Relaxed point defects in BAl3N4 (Pmn21)

Each is one defect in a periodic cell, named by the atoms that it adds and removes. Nearby atoms may have rearranged, and its site needn't be the most stable one. Unless it was free, the lattice is the bulk crystal's, which may come from another functional.

One interstitial Cu atom (Al48B16CuN64, charge +1), loosely relaxed in r2SCAN:
129
Lattice="-5.9587 0 9.5521 5.9587 0 9.5521 -5.9587 10.3053 0" pbc="T T T"
N -5.956 9.4 1.618
N -1.639 1.646 1.874
N -2.979 4.502 1.877
N -4.322 6.794 1.884
Al 0.003 0.791 2.373
Al -1.499 3.457 2.371
B -2.978 6.021 2.401
Al -4.463 8.615 2.351
N -2.978 0.918 4.003
N -2.978 6.052 4.002
N -4.637 8.661 4.238
N 0.003 0.653 4.268
N -4.62 3.506 4.261
N -1.336 3.507 4.261
N -7.298 8.656 4.259
Al -2.977 9.604 4.648
Al -4.566 6.795 4.655
Al -1.39 6.797 4.656
Al -1.481 1.694 4.757
Al 1.474 1.706 4.764
B 0.018 4.257 4.791
Al -2.978 4.355 4.761
B -5.972 9.433 4.795
Cu -2.979 7.785 5.947
N -5.97 4.231 6.383
N 0.012 4.231 6.384
N -5.987 9.415 6.39
N -4.312 1.657 6.645
N -1.645 1.657 6.644
N 1.642 1.651 6.649
N -7.609 6.803 6.647
N -2.98 4.489 6.661
N -4.417 6.754 6.674
N -1.537 6.758 6.671
N -8.936 9.665 6.651
N -2.977 9.679 6.664
Al -0.014 0.811 7.143
Al -4.473 3.458 7.148
Al -1.486 3.458 7.148
Al 1.507 3.458 7.149
Al -7.475 8.617 7.15
B -2.978 0.886 7.186
B 2.981 0.91 7.195
Al -6.013 5.914 7.162
B -2.984 5.928 7.247
Al 0.055 5.914 7.162
Al -4.562 8.68 7.242
Al -1.393 8.679 7.241
N -2.978 0.915 8.775
N 2.981 0.917 8.781
N -2.979 6.047 8.785
N -8.937 6.066 8.78
N -5.959 0.646 9.038
N 0.003 0.645 9.038
N -7.3 3.501 9.034
N -4.622 3.503 9.033
N -1.336 3.504 9.032
N 1.343 3.502 9.034
N -10.576 8.655 9.044
N -7.298 8.655 9.043
N -5.968 5.795 9.052
N 0.01 5.795 9.052
N -4.619 8.658 9.08
N -1.337 8.659 9.079
Al -4.479 1.691 9.528
Al -1.477 1.692 9.528
Al 1.481 1.693 9.54
Al 4.482 1.693 9.541
Al -2.979 4.345 9.547
Al 2.98 4.364 9.534
Al -7.442 6.841 9.544
Al -4.483 6.832 9.537
Al -1.474 6.833 9.535
Al 1.486 6.841 9.544
Al -8.937 9.526 9.535
B -5.963 4.26 9.576
B 0.005 4.26 9.576
B -5.967 9.433 9.595
B 0.01 9.433 9.595
Al -2.978 9.532 9.558
N -5.957 4.223 11.16
N -0.001 4.222 11.16
N -5.959 9.4 11.17
N -4.317 1.649 11.41
N -1.64 1.648 11.41
N 1.641 1.646 11.427
N -2.978 4.498 11.433
N -7.593 6.794 11.436
N -4.311 6.8 11.416
N -1.646 6.799 11.415
N -8.937 9.66 11.439
N -2.979 9.658 11.441
Al -0.001 0.791 11.925
B -2.979 0.909 11.941
Al -4.459 3.454 11.924
Al -1.499 3.453 11.924
Al 1.499 3.458 11.923
Al -5.934 5.922 11.889
Al -0.023 5.922 11.888
Al -7.452 8.615 11.903
Al -4.46 8.614 11.922
Al -1.498 8.613 11.921
B 2.98 0.881 11.968
B -2.979 6.03 11.96
N -2.978 0.975 13.531
N -2.978 6.062 13.547
N -0.001 0.653 13.821
N -4.618 3.499 13.811
N -1.339 3.5 13.81
N -5.908 5.773 13.782
N -0.049 5.773 13.781
N -7.277 8.663 13.789
N -4.617 8.655 13.812
Al -1.471 1.707 14.316
Al 1.484 1.693 14.309
B -0.016 4.257 14.342
Al -2.978 4.363 14.305
Al -4.459 6.844 14.309
Al -1.496 6.845 14.309
B -5.943 9.433 14.347
Al -2.978 9.524 14.306
N -5.928 9.416 15.942
N -1.639 1.651 16.201
N -2.978 4.505 16.205
N -4.306 6.804 16.2
Al 0.017 0.811 16.695
Al -1.505 3.457 16.701
B -2.979 6.035 16.737
Al -4.44 8.618 16.702

One interstitial Cu atom (Al48B16CuN64, charge +3, atomic moments summing to 1.6 μB), loosely relaxed in r2SCAN:
129
Lattice="-5.9587 0 9.5521 5.9587 0 9.5521 -5.9587 10.3053 0" pbc="T T T"
N -6.003 9.441 1.592
N -1.65 1.643 1.853
N -2.968 4.494 1.891
N -4.351 6.838 1.984
Al -4.455 8.795 2.232
Al -1.459 3.426 2.325
Al -0.014 0.821 2.373
B -2.909 5.968 2.386
Al -4.49 6.998 3.912
N -2.967 0.917 4.002
N -2.94 6.009 4.045
N -1.233 3.443 4.215
N -5.952 5.808 4.224
N -4.6 8.754 4.17
N 0.013 0.656 4.261
N -4.601 3.505 4.253
N -7.281 8.669 4.259
Al -2.795 4.216 4.644
Al -1.455 1.653 4.762
Al 1.496 1.693 4.761
B 0.055 4.268 4.807
Al -1.447 6.859 4.817
B -5.958 9.455 4.779
Al -2.96 9.543 4.753
Cu -4.453 5.414 5.532
N -0.002 4.243 6.401
N -5.936 4.271 6.389
N -5.947 9.392 6.368
N -4.317 1.637 6.641
N -1.64 1.651 6.641
N 1.65 1.65 6.649
N -3.007 4.507 6.613
N -2.971 9.665 6.64
N -7.608 6.811 6.67
N -1.64 6.801 6.698
N -8.932 9.66 6.669
N -4.322 6.784 6.878
Al 0.011 0.788 7.142
Al 1.503 3.455 7.15
Al -4.454 8.653 7.136
B -2.973 0.881 7.189
B 2.976 0.887 7.188
Al -4.457 3.385 7.216
Al -1.478 3.441 7.153
Al 0.016 5.937 7.184
Al -7.447 8.632 7.151
Al -1.494 8.636 7.158
Al -6.067 5.975 7.301
B -2.921 6.079 7.292
N -2.974 0.934 8.771
N 2.982 0.915 8.771
N -8.938 6.075 8.82
N -2.959 6.053 8.834
N 0.002 0.642 9.038
N -5.951 0.658 9.03
N -7.282 3.511 9.048
N -1.344 3.515 9.027
N 1.338 3.506 9.042
N -7.282 8.649 9.04
N -4.611 8.652 9.035
N -1.339 8.673 9.036
N -4.612 3.512 9.06
N -5.971 5.807 9.131
N 0.008 5.813 9.101
N -10.567 8.666 9.08
Al -1.47 1.691 9.531
Al 1.482 1.683 9.531
Al 4.482 1.682 9.523
Al 2.982 4.357 9.52
Al -1.477 6.879 9.546
Al -8.903 9.542 9.502
Al -2.979 9.529 9.542
Al -4.473 1.685 9.555
B -5.949 4.269 9.613
B 0.001 4.255 9.569
Al -2.971 4.357 9.58
Al -7.453 6.862 9.581
Al -4.468 6.853 9.575
Al 1.485 6.864 9.554
B -5.951 9.42 9.575
B -0.02 9.456 9.566
N -5.935 4.237 11.186
N -0.005 4.198 11.158
N -5.949 9.378 11.166
N -1.629 1.649 11.418
N 1.643 1.64 11.425
N -4.311 1.653 11.435
N -1.661 6.819 11.433
N -8.886 9.694 11.392
N -2.988 9.661 11.436
N -2.965 4.508 11.461
N -7.616 6.788 11.478
N -4.315 6.8 11.457
Al -0.097 5.892 11.79
Al 0.006 0.775 11.916
Al -1.509 3.431 11.917
Al 1.499 3.435 11.891
Al -7.444 8.629 11.939
Al -4.456 8.616 11.944
Al -1.51 8.637 11.929
B -2.957 0.902 11.957
B 2.979 0.876 11.958
Al -4.443 3.459 11.951
Al -5.935 5.93 11.951
B -2.987 6.039 11.986
N -2.963 0.926 13.546
N -2.956 6.075 13.578
N 0.005 0.64 13.817
N -4.582 3.514 13.838
N -1.341 3.489 13.81
N -5.952 5.798 13.845
N -7.299 8.648 13.824
N -4.613 8.655 13.83
Al -1.473 1.668 14.319
Al 1.488 1.656 14.313
B -0.074 4.177 14.294
Al -2.974 4.378 14.333
Al -4.467 6.849 14.337
Al -1.483 6.883 14.341
Al -2.978 9.52 14.321
B -5.944 9.418 14.362
N -5.95 9.385 15.951
N -1.624 1.659 16.2
N -2.965 4.513 16.233
N -4.316 6.8 16.234
Al 0.004 0.777 16.697
Al -1.511 3.451 16.723
Al -4.453 8.618 16.722
B -2.994 6.043 16.764

One interstitial Cu atom (Al48B16CuN64, charge -1), loosely relaxed in r2SCAN:
129
Lattice="-5.9587 0 9.5521 5.9587 0 9.5521 -5.9587 10.3053 0" pbc="T T T"
N -5.998 9.427 1.557
N -2.973 4.5 1.836
N -1.643 1.661 1.882
N -4.318 6.815 1.865
Al -4.477 8.673 2.243
Al -0.013 0.793 2.386
Al -1.512 3.466 2.398
B -2.942 6.015 2.373
N -2.918 6.023 3.93
N -2.983 0.931 4.001
N -4.749 8.786 4.046
N -7.333 8.676 4.241
N -0.036 0.696 4.272
N -4.61 3.533 4.266
N -1.362 3.527 4.287
N -5.919 5.84 4.268
Al -4.428 7.009 4.482
Al -1.376 6.931 4.652
B -5.983 9.458 4.727
Al -1.496 1.721 4.774
Al 1.498 1.656 4.766
B 0.001 4.285 4.795
Al -2.99 4.403 4.798
Al -3.016 9.336 4.838
Cu -3.023 7.143 6.192
N -5.935 9.377 6.349
N -5.984 4.206 6.395
N -0.007 4.25 6.392
N -1.19 6.985 6.525
N -4.306 1.655 6.639
N -7.611 6.799 6.638
N -1.632 1.655 6.657
N 1.638 1.67 6.655
N -3.031 4.442 6.727
N -8.917 9.665 6.655
N -2.953 9.784 6.717
Al 0.013 0.781 7.124
Al 1.49 3.464 7.133
Al -7.434 8.611 7.122
Al -4.432 8.627 7.134
Al -1.424 8.712 7.112
B -2.971 0.893 7.182
B 2.992 0.936 7.209
Al -4.508 3.416 7.183
Al -1.492 3.465 7.178
Al -6.125 5.844 7.235
Al 0.095 5.941 7.152
N -4.51 6.584 7.175
B -3.379 5.706 7.521
N -2.98 0.928 8.771
N 2.983 0.961 8.801
N -8.941 6.074 8.77
N -2.953 5.955 8.923
N -5.965 0.665 9.02
N 0.007 0.655 9.024
N -7.308 3.494 9.028
N 1.332 3.514 9.027
N 0.021 5.793 9.05
N -10.584 8.661 9.017
N -7.283 8.654 9.01
N -4.608 8.688 9.036
N -1.346 8.663 9.012
N -4.631 3.485 9.067
N -1.331 3.488 9.06
N -6.046 5.755 9.14
Al -4.514 6.834 9.449
Al -1.471 1.677 9.541
Al 1.478 1.709 9.535
Al 2.977 4.365 9.507
Al -1.463 6.841 9.507
Al 1.484 6.848 9.526
B -0.03 9.444 9.546
Al -8.925 9.523 9.478
Al -2.977 9.542 9.504
Al -4.483 1.673 9.559
Al 4.48 1.702 9.553
B -5.993 4.248 9.618
Al -2.972 4.285 9.638
B 0.007 4.272 9.582
Al -7.464 6.859 9.557
B -5.93 9.437 9.561
N -5.944 9.412 11.136
N -5.964 4.2 11.194
N 0.002 4.241 11.175
N -4.321 1.635 11.441
N -1.639 1.646 11.429
N 1.64 1.668 11.422
N -7.592 6.82 11.421
N -4.309 6.804 11.387
N -1.633 6.804 11.408
N -8.928 9.668 11.358
N -2.981 9.673 11.41
N -2.98 4.473 11.492
Al 0.01 0.795 11.916
Al -1.484 3.447 11.95
Al 1.508 3.478 11.927
Al -5.932 5.931 11.87
Al -0.007 5.946 11.907
Al -4.455 8.613 11.895
Al -1.509 8.622 11.903
Al -7.449 8.654 11.884
B -2.979 0.853 11.978
B 2.978 0.889 11.959
Al -4.47 3.438 11.966
B -2.981 6.041 11.955
N -2.96 6.078 13.544
N -2.982 0.84 13.563
N -7.214 8.741 13.717
N 0.024 0.697 13.793
N -4.617 3.484 13.838
N -1.329 3.508 13.819
N -5.911 5.783 13.75
N -4.594 8.67 13.792
Al -1.497 1.661 14.301
Al 1.485 1.72 14.306
Al -2.977 4.372 14.296
Al -4.467 6.852 14.296
Al -1.463 6.862 14.303
B -5.932 9.474 14.307
Al -2.984 9.536 14.304
B 0.011 4.284 14.359
N -5.9 9.49 15.904
N -1.634 1.675 16.191
N -2.984 4.509 16.201
N -4.26 6.808 16.184
Al 0.011 0.832 16.684
Al -1.527 3.441 16.69
B -2.981 6.057 16.72
Al -4.461 8.625 16.668

One interstitial Cu atom (Al48B16CuN64, charge -3), relaxed in r2SCAN:
129
Lattice="-5.9587 0 9.5521 5.9587 0 9.5521 -5.9587 10.3053 0" pbc="T T T"
N -6.031 9.624 1.504
N -2.928 4.469 1.838
N -1.655 1.676 1.883
N -4.08 6.723 1.987
Al -4.635 8.594 2.147
Al -0.015 0.847 2.412
Al -1.51 3.449 2.41
B -2.821 5.975 2.397
N -2.977 0.924 4.002
N -2.817 5.96 3.968
N -4.762 8.798 3.997
N -5.923 5.826 4.242
Al -4.405 6.973 4.232
N -7.327 8.664 4.229
N -0.036 0.696 4.289
N -4.6 3.53 4.263
N -1.35 3.496 4.3
Al -1.345 6.919 4.658
B -5.979 9.427 4.702
Al 1.5 1.64 4.777
Al -1.495 1.701 4.789
B 0.007 4.262 4.807
Al -2.974 4.375 4.82
Al -3.041 9.312 4.805
Cu -3.1 7.113 6.087
N -5.933 9.361 6.349
N -5.981 4.209 6.387
N -0.007 4.231 6.396
N -1.235 6.964 6.519
N -4.299 1.654 6.622
N -7.624 6.792 6.635
N -8.92 9.655 6.641
N -1.632 1.644 6.666
N 1.634 1.658 6.662
N -3.023 4.439 6.748
N -2.958 9.767 6.702
Al 0.015 0.758 7.13
Al 0.078 5.936 7.145
Al -7.437 8.6 7.121
Al -4.432 8.603 7.134
Al -1.441 8.685 7.113
B -2.971 0.877 7.182
B 2.989 0.913 7.203
Al -4.51 3.415 7.181
Al -1.488 3.453 7.198
Al 1.487 3.455 7.153
Al -6.117 5.853 7.216
N -4.492 6.585 7.239
B -3.344 5.723 7.543
N -2.984 0.914 8.772
N 2.986 0.944 8.8
N -8.984 6.095 8.803
N -2.9 5.963 8.935
N 0.005 0.647 9.028
N -5.968 0.702 8.959
N -7.31 3.49 9.022
N 1.344 3.486 9.038
N 0.023 5.725 8.997
N -7.284 8.644 9.016
N -10.586 8.676 9.032
N -4.607 8.686 9.047
N -1.347 8.678 9.008
N -4.63 3.488 9.06
N -1.337 3.462 9.071
N -6.054 5.743 9.121
Al -4.501 6.818 9.432
Al 1.483 1.692 9.548
Al 2.976 4.373 9.514
Al -8.936 9.507 9.499
Al -2.969 9.527 9.528
B -0.047 9.507 9.537
Al -4.488 1.672 9.552
Al -1.478 1.662 9.554
Al 4.479 1.699 9.552
B -5.999 4.247 9.612
Al -2.966 4.288 9.645
B 0.011 4.27 9.578
Al -7.474 6.844 9.567
Al -1.38 6.853 9.608
B -5.927 9.429 9.571
Al 1.391 6.858 9.659
N -5.946 9.41 11.145
N -5.964 4.179 11.196
N 0.002 4.304 11.165
N -4.316 1.643 11.434
N -1.631 1.651 11.437
N 1.631 1.676 11.431
N -1.848 6.719 11.447
N -7.506 6.8 11.434
N -4.378 6.78 11.386
N -8.963 9.646 11.366
N -2.958 9.655 11.424
N -3.018 4.442 11.496
Al -0.037 6.147 11.807
Al -1.383 8.528 11.842
Al 0.009 0.793 11.917
Al -1.475 3.489 11.942
Al 1.503 3.524 11.916
Al -5.926 5.906 11.888
Al -7.465 8.64 11.879
Al -4.439 8.592 11.883
B -3 0.832 11.974
B 2.993 0.874 11.957
Al -4.47 3.418 11.971
B -3.071 6.013 11.96
N -2.987 0.834 13.559
N -2.997 6.051 13.573
N -7.208 8.732 13.713
N 0.024 0.689 13.797
N -4.614 3.461 13.845
N -1.333 3.504 13.817
N -5.893 5.756 13.769
N -4.594 8.659 13.786
Al -1.505 1.658 14.283
Al 1.49 1.716 14.288
B 0.017 4.298 14.335
Al -2.982 4.36 14.311
Al -4.468 6.845 14.313
Al -1.458 6.844 14.267
B -5.933 9.457 14.304
Al -2.973 9.515 14.274
N -5.906 9.472 15.904
N -1.646 1.674 16.174
N -2.993 4.501 16.219
N -4.274 6.809 16.192
Al 0.005 0.832 16.646
Al -1.524 3.443 16.688
B -3.001 6.064 16.747
Al -4.463 8.619 16.694

One interstitial Cu atom (Al48B16CuN64, charge -2, atomic moments summing to 0.5 μB), loosely relaxed in r2SCAN:
129
Lattice="-5.9587 0 9.5521 5.9587 0 9.5521 -5.9587 10.3053 0" pbc="T T T"
N -5.991 9.418 1.562
N -2.972 4.485 1.785
N -4.319 6.811 1.815
N -1.639 1.661 1.89
B -2.93 6.009 2.296
Al -4.472 8.652 2.251
Al -0.011 0.784 2.389
Al -1.528 3.474 2.41
N -2.894 6.021 3.796
N -2.983 0.927 4.004
N -4.728 8.743 4.061
N -5.925 5.82 4.25
N -7.327 8.668 4.242
N -0.03 0.682 4.274
N -4.602 3.535 4.269
N -1.386 3.534 4.301
Al -4.372 6.937 4.495
Al -1.43 6.906 4.677
B -5.963 9.432 4.731
Al -1.497 1.72 4.775
Al 1.499 1.653 4.765
B -0.017 4.285 4.79
Al -3.015 4.489 4.84
Al -3.018 9.337 4.85
Cu -3.055 7.098 6.268
N -5.973 4.21 6.391
N -0.017 4.241 6.389
N -5.916 9.365 6.354
N -1.175 6.968 6.537
N -4.316 1.631 6.64
N -7.605 6.793 6.629
N -8.922 9.649 6.646
N -1.631 1.635 6.656
N 1.629 1.685 6.651
N -2.955 9.849 6.698
N -3.039 4.386 6.778
Al 0.02 0.768 7.126
Al 1.484 3.468 7.123
Al 0.1 5.929 7.147
Al -7.423 8.606 7.113
Al -1.484 8.684 7.111
B -2.973 0.876 7.18
B 2.993 0.963 7.198
Al -4.519 3.389 7.199
Al -1.494 3.443 7.187
Al -6.115 5.841 7.239
Al -4.385 8.646 7.167
N -4.514 6.588 7.363
B -3.377 5.663 7.563
N -8.944 6.069 8.749
N -2.981 0.915 8.771
N 2.985 0.969 8.8
N -5.971 0.656 9.025
N 0.008 0.656 9.028
N -7.307 3.48 9.018
N 1.334 3.507 9.013
N 0.025 5.779 9.04
N -2.916 5.908 8.958
N -10.587 8.658 9.002
N -7.277 8.654 8.998
N -1.345 8.666 9.022
N -4.642 3.468 9.081
N -1.317 3.467 9.068
N -6.064 5.727 9.149
N -4.605 8.713 9.068
Al -4.504 6.82 9.387
Al -1.472 1.664 9.543
Al 1.479 1.708 9.536
Al 2.981 4.355 9.48
Al -1.455 6.834 9.503
Al 1.48 6.846 9.499
Al -7.461 6.855 9.524
B -0.033 9.434 9.546
Al -8.926 9.507 9.472
Al -2.973 9.546 9.509
Al -4.486 1.659 9.557
Al 4.479 1.701 9.557
B -6.008 4.241 9.625
Al -2.967 4.248 9.648
B 0.015 4.262 9.58
B -5.923 9.439 9.569
N -5.951 9.412 11.145
N -5.974 4.19 11.201
N 0.008 4.233 11.174
N -4.324 1.626 11.438
N -1.638 1.639 11.429
N 1.641 1.667 11.424
N -7.582 6.828 11.365
N -4.308 6.792 11.372
N -1.63 6.798 11.408
N -8.93 9.66 11.354
N -2.976 9.671 11.418
N -2.981 4.458 11.5
Al 0.01 0.791 11.921
Al -1.479 3.442 11.948
Al 1.521 3.482 11.928
Al -5.944 5.935 11.854
Al 0.005 5.944 11.896
Al -7.453 8.638 11.884
Al -4.455 8.601 11.88
Al -1.505 8.613 11.903
B -2.981 0.844 11.975
B 2.981 0.885 11.963
Al -4.477 3.43 11.962
B -2.984 6.037 11.95
N -2.966 6.076 13.544
N -2.984 0.839 13.557
N -5.926 5.779 13.743
N -7.231 8.722 13.721
N 0.02 0.691 13.796
N -4.625 3.478 13.831
N -1.333 3.498 13.815
N -4.601 8.666 13.785
Al -1.501 1.656 14.302
Al 1.486 1.72 14.307
Al -2.982 4.365 14.285
Al -4.486 6.846 14.285
Al -1.452 6.851 14.292
B -5.949 9.459 14.311
Al -2.986 9.527 14.296
B 0.017 4.279 14.352
N -5.929 9.474 15.904
N -1.627 1.693 16.189
N -2.984 4.506 16.191
N -4.256 6.801 16.171
Al -0.005 0.814 16.684
Al -1.518 3.451 16.682
B -2.978 6.055 16.705
Al -4.48 8.617 16.656

One interstitial Cu atom (Al48B16CuN64, atomic moments summing to 0.5 μB), loosely relaxed in r2SCAN:
129
Lattice="-5.9587 0 9.5521 5.9587 0 9.5521 -5.9587 10.3053 0" pbc="T T T"
N -5.969 9.399 1.599
N -1.64 1.656 1.879
N -2.98 4.511 1.871
N -4.323 6.803 1.874
Al -4.468 8.629 2.343
Al -0.008 0.785 2.378
Al -1.509 3.463 2.386
B -2.974 6.035 2.403
N -2.974 0.925 4
N -2.946 6.068 4.002
N -5.971 5.797 4.239
N -7.31 8.657 4.249
N -4.677 8.678 4.209
N -0.012 0.658 4.268
N -4.618 3.526 4.259
N -1.349 3.515 4.274
Al -1.327 6.92 4.61
Al -4.51 6.866 4.67
Al -1.481 1.704 4.766
Al 1.494 1.663 4.764
B 0.008 4.273 4.79
Al -2.982 4.381 4.769
B -5.973 9.433 4.774
Al -2.967 9.429 4.79
Cu -2.837 7.158 6.306
N -5.991 4.211 6.387
N -0.005 4.25 6.387
N -5.955 9.397 6.378
N -1.058 7.069 6.467
N -4.299 1.662 6.636
N -7.6 6.8 6.646
N -1.635 1.664 6.653
N 1.639 1.657 6.653
N -3.042 4.439 6.685
N -4.519 6.68 6.735
N -8.914 9.669 6.655
N -2.953 9.73 6.689
Al -0.002 0.798 7.134
Al 1.493 3.46 7.135
Al 0.125 5.939 7.148
Al -7.449 8.613 7.143
Al -1.361 8.761 7.145
B -2.972 0.893 7.183
B 2.985 0.921 7.201
Al -4.512 3.419 7.167
Al -1.501 3.476 7.164
Al -6.089 5.869 7.203
Al -4.466 8.666 7.162
B -3.453 5.705 7.414
N -2.984 0.923 8.773
N 2.979 0.939 8.79
N -3.06 5.996 8.837
N -8.943 6.074 8.782
N -5.964 0.658 9.04
N 0.002 0.655 9.029
N -7.312 3.505 9.033
N -1.352 3.504 9.047
N 1.328 3.513 9.027
N -0.005 5.797 9.038
N -10.59 8.659 9.016
N -7.295 8.658 9.032
N -4.614 8.66 9.033
N -1.345 8.667 9.028
N -4.642 3.484 9.052
N -6.002 5.792 9.089
Al -1.482 1.686 9.535
Al 1.478 1.706 9.534
Al 4.476 1.7 9.549
Al 2.969 4.372 9.527
Al -1.504 6.836 9.479
Al 1.471 6.852 9.534
Al -8.946 9.523 9.505
Al -2.977 9.534 9.524
Al -4.482 1.677 9.559
B -5.981 4.252 9.595
Al -3 4.31 9.599
B -0.007 4.271 9.575
Al -7.464 6.856 9.558
Al -4.525 6.855 9.566
B -5.951 9.438 9.568
B -0.006 9.429 9.571
N -5.941 9.411 11.14
N -5.964 4.212 11.17
N -0.008 4.233 11.161
N -4.322 1.639 11.439
N -1.647 1.644 11.42
N 1.646 1.665 11.417
N -7.595 6.814 11.441
N -4.32 6.812 11.426
N -1.657 6.797 11.385
N -8.948 9.658 11.395
N -2.98 9.668 11.42
N -2.991 4.487 11.463
Al 0.007 0.803 11.908
Al -1.499 3.45 11.934
Al 1.496 3.473 11.924
Al -5.939 5.92 11.882
Al -0.022 5.937 11.893
Al -4.457 8.627 11.925
Al -1.508 8.61 11.906
Al -7.449 8.655 11.879
B -2.983 0.863 11.971
B 2.981 0.889 11.961
Al -4.471 3.443 11.953
B -2.981 6.034 11.961
N -2.967 6.069 13.544
N -2.978 0.865 13.56
N -5.895 5.764 13.743
N -7.228 8.742 13.721
N 0.024 0.695 13.785
N -4.617 3.48 13.829
N -1.343 3.494 13.81
N -4.597 8.671 13.808
Al -1.485 1.673 14.303
Al 1.491 1.713 14.301
B -0.013 4.267 14.342
Al -2.98 4.365 14.3
Al -4.463 6.849 14.307
Al -1.481 6.847 14.309
B -5.925 9.488 14.318
Al -2.971 9.531 14.31
N -5.875 9.534 15.905
N -1.64 1.665 16.197
N -2.985 4.507 16.201
N -4.234 6.807 16.19
Al 0.027 0.857 16.7
Al -1.531 3.446 16.695
B -2.967 6.052 16.728
Al -4.454 8.627 16.666

One interstitial Cu atom (Al48B16CuN64, charge +2, atomic moments summing to 0.8 μB), loosely relaxed in r2SCAN:
129
Lattice="-5.9587 0 9.5521 5.9587 0 9.5521 -5.9587 10.3053 0" pbc="T T T"
N -5.996 9.438 1.595
N -1.647 1.645 1.86
N -2.959 4.498 1.878
N -4.352 6.84 1.982
Al -1.462 3.433 2.333
Al -4.455 8.772 2.252
Al -0.012 0.818 2.377
B -2.854 5.98 2.394
N -2.968 0.92 4.005
N -2.881 6.019 3.974
Al -4.448 6.967 3.957
N -1.251 3.456 4.223
N -5.956 5.811 4.222
N -4.6 8.743 4.174
N 0.01 0.657 4.264
N -4.602 3.518 4.265
N -7.285 8.669 4.263
Al -2.809 4.276 4.661
Al -1.459 1.666 4.764
Al 1.494 1.693 4.762
B 0.048 4.272 4.805
Al -1.445 6.857 4.8
B -5.956 9.45 4.782
Al -2.962 9.533 4.754
Cu -4.501 5.42 5.58
N -5.991 4.221 6.415
N -0.006 4.245 6.4
N -5.949 9.393 6.369
N -4.32 1.638 6.647
N 1.644 1.647 6.649
N -1.641 1.652 6.644
N -2.999 4.506 6.623
N -2.979 9.656 6.642
N -7.607 6.805 6.666
N -1.637 6.801 6.687
N -8.932 9.657 6.666
N -4.324 6.79 6.855
Al 0.008 0.786 7.145
Al -7.445 8.626 7.148
Al -4.46 8.632 7.137
B -2.975 0.88 7.188
B 2.975 0.877 7.187
Al -4.471 3.399 7.206
Al -1.491 3.451 7.154
Al 1.494 3.454 7.151
Al 0.015 5.939 7.179
Al -1.499 8.629 7.156
Al -6.058 5.952 7.29
B -2.933 6.084 7.286
N -2.974 0.932 8.77
N 2.98 0.913 8.774
N -8.938 6.076 8.812
N -2.948 6.051 8.832
N 0.004 0.646 9.04
N -5.951 0.656 9.033
N -1.34 3.51 9.031
N 1.339 3.506 9.042
N -7.279 8.657 9.033
N -4.611 8.66 9.036
N -1.338 8.67 9.036
N -7.292 3.502 9.055
N -4.611 3.506 9.059
N -5.972 5.795 9.12
N 0.014 5.811 9.093
N -10.565 8.665 9.078
Al -1.471 1.692 9.534
Al 1.483 1.686 9.535
Al 4.479 1.679 9.53
Al 2.983 4.361 9.522
Al -4.469 6.85 9.547
Al -1.472 6.872 9.547
Al -8.902 9.54 9.504
Al -2.983 9.526 9.542
Al -4.472 1.685 9.554
B -5.952 4.266 9.612
B 0.003 4.257 9.573
Al -2.969 4.359 9.573
Al -7.441 6.863 9.562
Al 1.488 6.86 9.566
B -5.948 9.426 9.578
B -0.018 9.452 9.57
N -5.935 4.234 11.185
N -0.001 4.208 11.163
N -5.948 9.388 11.17
N -4.312 1.651 11.435
N -1.628 1.652 11.421
N 1.645 1.651 11.43
N -7.584 6.804 11.431
N -4.31 6.803 11.44
N -1.659 6.821 11.429
N -8.893 9.689 11.393
N -2.984 9.662 11.437
N -2.967 4.507 11.456
Al -0.091 5.902 11.816
Al 0.008 0.783 11.922
Al -1.506 3.439 11.919
Al -4.443 3.458 11.949
Al 1.506 3.453 11.904
Al -5.932 5.935 11.936
Al -7.444 8.625 11.932
Al -4.454 8.616 11.938
Al -1.507 8.635 11.931
B -2.957 0.899 11.959
B 2.98 0.879 11.963
B -2.986 6.042 11.98
N -2.966 0.92 13.547
N -2.956 6.075 13.573
N 0.008 0.649 13.823
N -4.587 3.513 13.836
N -1.347 3.487 13.809
N -5.941 5.8 13.835
N -7.292 8.654 13.819
N -4.612 8.657 13.827
Al -1.477 1.67 14.321
Al 1.491 1.673 14.319
B -0.085 4.179 14.322
Al -2.976 4.379 14.334
Al -4.464 6.848 14.331
Al -1.474 6.874 14.335
Al -2.978 9.523 14.318
B -5.944 9.422 14.363
N -5.952 9.384 15.951
N -1.64 1.641 16.202
N -2.978 4.509 16.234
N -4.317 6.803 16.226
Al 0 0.777 16.698
Al -1.529 3.431 16.73
Al -4.455 8.616 16.723
B -2.996 6.042 16.761
